Relaxed structures: Y3Sc3RhPbSi

Biaxial strain was applied to Y3Sc3RhPbSi in the (0001) plane. Positive strain is tensile. The atoms and the rest of the lattice relaxed, so that the only stress is the imposed one.

Y3Sc3RhPbSi (P-6), relaxed in vdW-DF3-opt2 (Quantum ESPRESSO):
{"group": "P-6", "cell": {"a": 7.64, "c": 4.169}, "sites": [["Pb", "1b", 0, 0, 0.5], ["Rh", "1e", "2/3", "1/3", 0], ["Sc", "3k", 0.4344, 0.3409, 0.5], ["Si", "1d", "1/3", "2/3", 0.5], ["Y", "3j", 0.085, 0.352, 0]]}

Y3Sc3RhPbSi (P-6), -1.2% biaxial strain in the (0001) plane, relaxed in r2SCAN (VASP):
{"group": "P-6", "cell": {"a": 7.607, "c": 4.27}, "sites": [["Pb", "1b", 0, 0, 0.5], ["Rh", "1e", "2/3", "1/3", 0], ["Sc", "3k", 0.4355, 0.3422, 0.5], ["Si", "1d", "1/3", "2/3", 0.5], ["Y", "3j", 0.0848, 0.3495, 0]]}

Y3Sc3RhPbSi (P-6), -1.2% biaxial strain in the (0001) plane, relaxed in PBEsol (GPAW):
{"group": "P-6", "cell": {"a": 7.518, "c": 4.209}, "sites": [["Pb", "1b", 0, 0, 0.5], ["Rh", "1e", "2/3", "1/3", 0], ["Sc", "3k", 0.435, 0.3428, 0.5], ["Si", "1d", "1/3", "2/3", 0.5], ["Y", "3j", 0.0858, 0.3505, 0]]}

Y3Sc3RhPbSi (P-6), -1.2% biaxial strain in the (0001) plane, relaxed in vdW-DF3-opt2 (Quantum ESPRESSO):
{"group": "P-6", "cell": {"a": 7.548, "c": 4.226}, "sites": [["Pb", "1b", 0, 0, 0.5], ["Rh", "1e", "2/3", "1/3", 0], ["Sc", "3k", 0.4353, 0.3429, 0.5], ["Si", "1d", "1/3", "2/3", 0.5], ["Y", "3j", 0.0855, 0.3507, 0]]}

Y3Sc3RhPbSi (P-6), -2.4% biaxial strain in the (0001) plane, relaxed in r2SCAN (VASP):
{"group": "P-6", "cell": {"a": 7.514, "c": 4.332}, "sites": [["Pb", "1b", 0, 0, 0.5], ["Rh", "1e", "2/3", "1/3", 0], ["Sc", "3k", 0.4365, 0.3442, 0.5], ["Si", "1d", "1/3", "2/3", 0.5], ["Y", "3j", 0.0854, 0.3483, 0]]}

Y3Sc3RhPbSi (P-6), -2.4% biaxial strain in the (0001) plane, relaxed in PBEsol (GPAW):
{"group": "P-6", "cell": {"a": 7.426, "c": 4.27}, "sites": [["Pb", "1b", 0, 0, 0.5], ["Rh", "1e", "2/3", "1/3", 0], ["Sc", "3k", 0.4362, 0.3446, 0.5], ["Si", "1d", "1/3", "2/3", 0.5], ["Y", "3j", 0.0867, 0.3493, 0]]}

Y3Sc3RhPbSi (P-6), -2.4% biaxial strain in the (0001) plane, relaxed in vdW-DF3-opt2 (Quantum ESPRESSO):
{"group": "P-6", "cell": {"a": 7.456, "c": 4.287}, "sites": [["Pb", "1b", 0, 0, 0.5], ["Rh", "1e", "2/3", "1/3", 0], ["Sc", "3k", 0.4364, 0.3447, 0.5], ["Si", "1d", "1/3", "2/3", 0.5], ["Y", "3j", 0.0864, 0.3495, 0]]}

Y3Sc3RhPbSi (P-6), -3.6% biaxial strain in the (0001) plane, relaxed in r2SCAN (VASP):
{"group": "P-6", "cell": {"a": 7.422, "c": 4.398}, "sites": [["Pb", "1b", 0, 0, 0.5], ["Rh", "1e", "2/3", "1/3", 0], ["Sc", "3k", 0.4376, 0.3461, 0.5], ["Si", "1d", "1/3", "2/3", 0.5], ["Y", "3j", 0.0861, 0.3472, 0]]}

Y3Sc3RhPbSi (P-6), -3.6% biaxial strain in the (0001) plane, relaxed in PBEsol (GPAW):
{"group": "P-6", "cell": {"a": 7.335, "c": 4.334}, "sites": [["Pb", "1b", 0, 0, 0.5], ["Rh", "1e", "2/3", "1/3", 0], ["Sc", "3k", 0.4375, 0.3465, 0.5], ["Si", "1d", "1/3", "2/3", 0.5], ["Y", "3j", 0.0877, 0.3482, 0]]}

Y3Sc3RhPbSi (P-6), -3.6% biaxial strain in the (0001) plane, relaxed in vdW-DF3-opt2 (Quantum ESPRESSO):
{"group": "P-6", "cell": {"a": 7.364, "c": 4.352}, "sites": [["Pb", "1b", 0, 0, 0.5], ["Rh", "1e", "2/3", "1/3", 0], ["Sc", "3k", 0.4377, 0.3466, 0.5], ["Si", "1d", "1/3", "2/3", 0.5], ["Y", "3j", 0.0874, 0.3484, 0]]}

Y3Sc3RhPbSi (P-6), -3.6% biaxial strain in the (0001) plane, other dimensions held, relaxed in r2SCAN (VASP):
{"group": "P-6", "cell": {"a": 7.422, "c": 4.215}, "sites": [["Pb", "1b", 0, 0, 0.5], ["Rh", "1e", "2/3", "1/3", 0], ["Sc", "3k", 0.4355, 0.3444, 0.5], ["Si", "1d", "1/3", "2/3", 0.5], ["Y", "3j", 0.0866, 0.3486, 0]]}

Y3Sc3RhPbSi (P-6), -3.6% biaxial strain in the (0001) plane, other dimensions held, relaxed in PBEsol (GPAW):
{"group": "P-6", "cell": {"a": 7.335, "c": 4.153}, "sites": [["Pb", "1b", 0, 0, 0.5], ["Rh", "1e", "2/3", "1/3", 0], ["Sc", "3k", 0.4349, 0.3449, 0.5], ["Si", "1d", "1/3", "2/3", 0.5], ["Y", "3j", 0.0874, 0.3495, 0]]}

Y3Sc3RhPbSi (P-6), -3.6% biaxial strain in the (0001) plane, other dimensions held, relaxed in vdW-DF3-opt2 (Quantum ESPRESSO):
{"group": "P-6", "cell": {"a": 7.364, "c": 4.169}, "sites": [["Pb", "1b", 0, 0, 0.5], ["Rh", "1e", "2/3", "1/3", 0], ["Sc", "3k", 0.4351, 0.345, 0.5], ["Si", "1d", "1/3", "2/3", 0.5], ["Y", "3j", 0.0871, 0.3497, 0]]}
